Relaxed crystal structures

Ba2NbMoO6 (Fm-3m), no spin, relaxed in r2SCAN:
{"group": "Fm-3m", "cell": {"a": 8.139}, "sites": [["Mo", "4a", 0, 0, 0], ["Ba", "8c", 0.25, 0.25, 0.25], ["Nb", "4b", 0.5, 0.5, 0.5], ["O", "24e", 0.2501, 0, 0]]}

Ba2BiPtO6 (Fm-3m), relaxed in r2SCAN:
{"group": "Fm-3m", "cell": {"a": 8.446}, "sites": [["Pt", "4a", 0, 0, 0], ["Ba", "8c", 0.25, 0.25, 0.25], ["Bi", "4b", 0.5, 0.5, 0.5], ["O", "24e", 0.2383, 0, 0]]}

Ba2BiSnO6 (Fm-3m), relaxed in r2SCAN:
{"group": "Fm-3m", "cell": {"a": 8.514}, "sites": [["Sn", "4a", 0, 0, 0], ["Ba", "8c", 0.25, 0.25, 0.25], ["Bi", "4b", 0.5, 0.5, 0.5], ["O", "24e", 0.2423, 0, 0]]}

TlBa2TeO6 (R-3), relaxed in r2SCAN:
{"group": "R-3", "cell": {"a": 6.078, "c": 29.641}, "sites": [["Tl", "3a", 0, 0, 0], ["Tl", "3b", 0, 0, 0.5], ["Te", "6c", 0, 0, 0.2529], ["Ba", "6c", 0, 0, 0.1262], ["Ba", "6c", 0, 0, 0.3757], ["O", "18f", 0.3653, 0.2283, 0.0417], ["O", "18f", 0.962, 0.4301, 0.1172]]}

TlBa2TeO6 (C2/m), relaxed in r2SCAN:
{"group": "I2/m", "cell": {"a": 6.105, "b": 6.033, "c": 8.553, "beta": 90.4}, "sites": [["Tl", "2a", 0, 0, 0], ["Te", "2c", 0, 0, 0.5], ["Ba", "4i", 0.5027, 0, 0.2489], ["O", "4i", 0.0542, 0, 0.2752], ["O", "8j", 0.2766, 0.2718, -0.0293]]}
